Relaxed structures from a DFT study of MeCp adsorbed on Ir(111)

They can include metastable forms and reference structures, such as a clean host or a free molecule. Learned potentials proposed many of the starting structures, and made any amorphous part.

A slab (C6H7Ir96), relaxed in rev-vdW-DF2 with the first 64 atoms held:
109
Lattice="10.9144 0 0 -5.4572 9.4522 0 0 0 27.5" pbc="T T F"
Ir 1.364 0.788 6
Ir 4.093 0.788 6
Ir 6.822 0.788 6
Ir 9.55 0.788 6
Ir 0 3.151 6
Ir 2.729 3.151 6
Ir 5.457 3.151 6
Ir 8.186 3.151 6
Ir -1.364 5.514 6
Ir 1.364 5.514 6
Ir 4.093 5.514 6
Ir 6.822 5.514 6
Ir -2.729 7.877 6
Ir 0 7.877 6
Ir 2.729 7.877 6
Ir 5.457 7.877 6
Ir 0 0 8.228
Ir 2.729 0 8.228
Ir 5.457 0 8.228
Ir 8.186 0 8.228
Ir -1.364 2.363 8.228
Ir 1.364 2.363 8.228
Ir 4.093 2.363 8.228
Ir 6.822 2.363 8.228
Ir -2.729 4.726 8.228
Ir 0 4.726 8.228
Ir 2.729 4.726 8.228
Ir 5.457 4.726 8.228
Ir -4.093 7.089 8.228
Ir -1.364 7.089 8.228
Ir 1.364 7.089 8.228
Ir 4.093 7.089 8.228
Ir 0 1.575 10.456
Ir 2.729 1.575 10.456
Ir 5.457 1.575 10.456
Ir 8.186 1.575 10.456
Ir -1.364 3.938 10.456
Ir 1.364 3.938 10.456
Ir 4.093 3.938 10.456
Ir 6.822 3.938 10.456
Ir -2.729 6.301 10.456
Ir 0 6.301 10.456
Ir 2.729 6.301 10.456
Ir 5.457 6.301 10.456
Ir -4.093 8.665 10.456
Ir -1.364 8.665 10.456
Ir 1.364 8.665 10.456
Ir 4.093 8.665 10.456
Ir 1.364 0.788 12.684
Ir 4.093 0.788 12.684
Ir 6.822 0.788 12.684
Ir 9.55 0.788 12.684
Ir 0 3.151 12.684
Ir 2.729 3.151 12.684
Ir 5.457 3.151 12.684
Ir 8.186 3.151 12.684
Ir -1.364 5.514 12.684
Ir 1.364 5.514 12.684
Ir 4.093 5.514 12.684
Ir 6.822 5.514 12.684
Ir -2.729 7.877 12.684
Ir 0 7.877 12.684
Ir 2.729 7.877 12.684
Ir 5.457 7.877 12.684
Ir 0.007 0.021 14.92
Ir 2.727 0.002 14.893
Ir 5.466 -0.001 14.894
Ir 8.199 0.014 14.911
Ir -1.357 2.362 14.925
Ir 1.348 2.352 14.913
Ir 4.095 2.36 14.9
Ir 6.844 2.358 14.909
Ir -2.707 4.713 14.917
Ir -0.011 4.705 14.915
Ir 2.721 4.716 14.897
Ir 5.472 4.719 14.898
Ir -4.089 7.088 14.902
Ir -1.358 7.078 14.894
Ir 1.367 7.086 14.896
Ir 4.099 7.101 14.893
Ir 2.766 1.56 17.075
Ir 5.455 1.562 17.075
Ir 4.105 3.934 17.077
Ir 1.414 3.953 17.052
Ir 6.795 3.954 17.061
Ir -2.719 6.32 17.077
Ir 0.015 6.319 17.073
Ir 2.743 6.295 17.078
Ir 5.462 6.294 17.078
Ir -4.061 8.643 17.079
Ir 1.367 8.647 17.077
Ir 4.106 8.617 17.06
Ir -1.349 8.658 17.079
Ir 8.166 1.554 17.153
Ir 0.035 1.545 17.264
Ir -1.365 3.961 17.262
C 8.655 1.835 19.215
C 10.047 1.273 19.26
C 0.099 2.336 19.309
C 8.864 3.323 19.26
C -0.645 3.627 19.306
H 10.229 0.275 19.663
H 8.093 3.979 19.669
H -0.226 4.531 19.748
H 1.091 2.247 19.754
H 7.544 0.169 20.046
H 6.66 1.711 20.053
C 7.651 1.254 20.192
H 7.981 1.438 21.232

A slab (C6H7Ir96), relaxed in rev-vdW-DF2 with the first 64 atoms held:
109
Lattice="10.9144 0 0 -5.4572 9.4522 0 0 0 27.5" pbc="T T F"
Ir 1.364 0.788 6
Ir 4.093 0.788 6
Ir 6.822 0.788 6
Ir 9.55 0.788 6
Ir 0 3.151 6
Ir 2.729 3.151 6
Ir 5.457 3.151 6
Ir 8.186 3.151 6
Ir -1.364 5.514 6
Ir 1.364 5.514 6
Ir 4.093 5.514 6
Ir 6.822 5.514 6
Ir -2.729 7.877 6
Ir 0 7.877 6
Ir 2.729 7.877 6
Ir 5.457 7.877 6
Ir 0 0 8.228
Ir 2.729 0 8.228
Ir 5.457 0 8.228
Ir 8.186 0 8.228
Ir -1.364 2.363 8.228
Ir 1.364 2.363 8.228
Ir 4.093 2.363 8.228
Ir 6.822 2.363 8.228
Ir -2.729 4.726 8.228
Ir 0 4.726 8.228
Ir 2.729 4.726 8.228
Ir 5.457 4.726 8.228
Ir -4.093 7.089 8.228
Ir -1.364 7.089 8.228
Ir 1.364 7.089 8.228
Ir 4.093 7.089 8.228
Ir 0 1.575 10.456
Ir 2.729 1.575 10.456
Ir 5.457 1.575 10.456
Ir 8.186 1.575 10.456
Ir -1.364 3.938 10.456
Ir 1.364 3.938 10.456
Ir 4.093 3.938 10.456
Ir 6.822 3.938 10.456
Ir -2.729 6.301 10.456
Ir 0 6.301 10.456
Ir 2.729 6.301 10.456
Ir 5.457 6.301 10.456
Ir -4.093 8.665 10.456
Ir -1.364 8.665 10.456
Ir 1.364 8.665 10.456
Ir 4.093 8.665 10.456
Ir 1.364 0.788 12.684
Ir 4.093 0.788 12.684
Ir 6.822 0.788 12.684
Ir 9.55 0.788 12.684
Ir 0 3.151 12.684
Ir 2.729 3.151 12.684
Ir 5.457 3.151 12.684
Ir 8.186 3.151 12.684
Ir -1.364 5.514 12.684
Ir 1.364 5.514 12.684
Ir 4.093 5.514 12.684
Ir 6.822 5.514 12.684
Ir -2.729 7.877 12.684
Ir 0 7.877 12.684
Ir 2.729 7.877 12.684
Ir 5.457 7.877 12.684
Ir 0.009 0.03 14.936
Ir 2.725 -0.001 14.892
Ir 8.2 0.002 14.892
Ir -1.348 2.371 14.922
Ir 1.35 2.366 14.919
Ir 4.089 2.36 14.894
Ir 6.833 2.363 14.891
Ir -2.701 4.711 14.931
Ir 0.007 4.703 14.919
Ir 2.72 4.712 14.908
Ir 5.46 4.726 14.894
Ir -1.363 7.077 14.891
Ir 1.365 7.076 14.896
Ir 4.097 7.086 14.892
Ir 6.821 7.087 14.896
Ir 0.003 9.447 14.892
Ir 2.781 1.548 17.06
Ir 8.149 1.54 17.055
Ir 5.466 1.566 17.075
Ir 1.397 3.934 17.141
Ir 4.113 3.93 17.073
Ir 6.798 3.934 17.069
Ir -2.733 6.313 17.076
Ir 0.01 6.336 17.062
Ir 2.74 6.299 17.077
Ir 5.457 6.294 17.078
Ir -4.074 8.634 17.077
Ir 4.089 8.635 17.072
Ir -1.353 8.654 17.077
Ir 1.375 8.65 17.078
Ir 0.018 1.523 17.292
Ir -1.4 3.957 17.265
C 0.881 3.631 19.194
C -0.744 1.887 19.316
C 0.672 2.149 19.329
C -1.468 3.188 19.304
C -0.483 4.232 19.262
H -0.648 5.24 19.646
H 2.694 1.448 19.713
H 8.457 3.297 19.749
H 9.729 0.995 19.764
H 1.667 4.082 19.813
H 1.423 0.234 20.007
C 1.662 1.304 20.079
H 1.644 1.606 21.143

A slab (C6H7Ir96), relaxed in rev-vdW-DF2 with the first 64 atoms held:
109
Lattice="10.9144 0 0 -5.4572 9.4522 0 0 0 27.5" pbc="T T F"
Ir 1.364 0.788 6
Ir 4.093 0.788 6
Ir 6.822 0.788 6
Ir 9.55 0.788 6
Ir 0 3.151 6
Ir 2.729 3.151 6
Ir 5.457 3.151 6
Ir 8.186 3.151 6
Ir -1.364 5.514 6
Ir 1.364 5.514 6
Ir 4.093 5.514 6
Ir 6.822 5.514 6
Ir -2.729 7.877 6
Ir 0 7.877 6
Ir 2.729 7.877 6
Ir 5.457 7.877 6
Ir 0 0 8.228
Ir 2.729 0 8.228
Ir 5.457 0 8.228
Ir 8.186 0 8.228
Ir -1.364 2.363 8.228
Ir 1.364 2.363 8.228
Ir 4.093 2.363 8.228
Ir 6.822 2.363 8.228
Ir -2.729 4.726 8.228
Ir 0 4.726 8.228
Ir 2.729 4.726 8.228
Ir 5.457 4.726 8.228
Ir -4.093 7.089 8.228
Ir -1.364 7.089 8.228
Ir 1.364 7.089 8.228
Ir 4.093 7.089 8.228
Ir 0 1.575 10.456
Ir 2.729 1.575 10.456
Ir 5.457 1.575 10.456
Ir 8.186 1.575 10.456
Ir -1.364 3.938 10.456
Ir 1.364 3.938 10.456
Ir 4.093 3.938 10.456
Ir 6.822 3.938 10.456
Ir -2.729 6.301 10.456
Ir 0 6.301 10.456
Ir 2.729 6.301 10.456
Ir 5.457 6.301 10.456
Ir -4.093 8.665 10.456
Ir -1.364 8.665 10.456
Ir 1.364 8.665 10.456
Ir 4.093 8.665 10.456
Ir 1.364 0.788 12.684
Ir 4.093 0.788 12.684
Ir 6.822 0.788 12.684
Ir 9.55 0.788 12.684
Ir 0 3.151 12.684
Ir 2.729 3.151 12.684
Ir 5.457 3.151 12.684
Ir 8.186 3.151 12.684
Ir -1.364 5.514 12.684
Ir 1.364 5.514 12.684
Ir 4.093 5.514 12.684
Ir 6.822 5.514 12.684
Ir -2.729 7.877 12.684
Ir 0 7.877 12.684
Ir 2.729 7.877 12.684
Ir 5.457 7.877 12.684
Ir 0.006 0.012 14.894
Ir 2.734 -0.001 14.902
Ir -1.35 2.376 14.909
Ir 1.371 2.385 14.921
Ir 4.092 2.364 14.892
Ir 6.831 2.362 14.894
Ir -2.707 4.723 14.908
Ir 0.007 4.725 14.925
Ir 2.709 4.714 14.915
Ir 5.46 4.723 14.899
Ir -4.077 7.083 14.896
Ir -1.342 7.076 14.919
Ir 1.353 7.068 14.914
Ir 4.086 7.079 14.896
Ir 0.006 9.441 14.894
Ir 2.732 9.45 14.897
Ir 0.014 1.53 17.06
Ir 2.761 1.555 17.08
Ir 5.474 1.569 17.079
Ir 8.188 1.558 17.078
Ir -1.386 3.919 17.138
Ir 4.13 3.923 17.07
Ir 6.819 3.925 17.076
Ir -2.756 6.318 17.061
Ir 2.776 6.318 17.051
Ir 5.469 6.297 17.075
Ir -4.088 8.657 17.078
Ir -1.354 8.683 17.078
Ir 1.379 8.681 17.072
Ir 4.108 8.659 17.079
Ir 1.406 3.909 17.291
Ir 0.009 6.321 17.269
C -0.909 4.217 19.186
C 0.459 3.628 19.278
C -0.694 5.694 19.268
C 0.716 5.97 19.319
C 1.453 4.666 19.369
H 0.619 2.623 19.677
H -1.458 6.364 19.668
H -1.697 3.778 19.809
H 1.145 6.87 19.762
H 3.473 5.283 19.868
H 3.161 3.541 20.067
C 2.72 4.541 20.172
H 2.486 4.709 21.239
